Relaxed crystal structures

Ce3InN (Pm-3m), relaxed in r2SCAN:
{"group": "Pm-3m", "cell": {"a": 4.993}, "sites": [["Ce", "3c", 0, 0.5, 0.5], ["In", "1a", 0, 0, 0], ["N", "1b", 0.5, 0.5, 0.5]]}
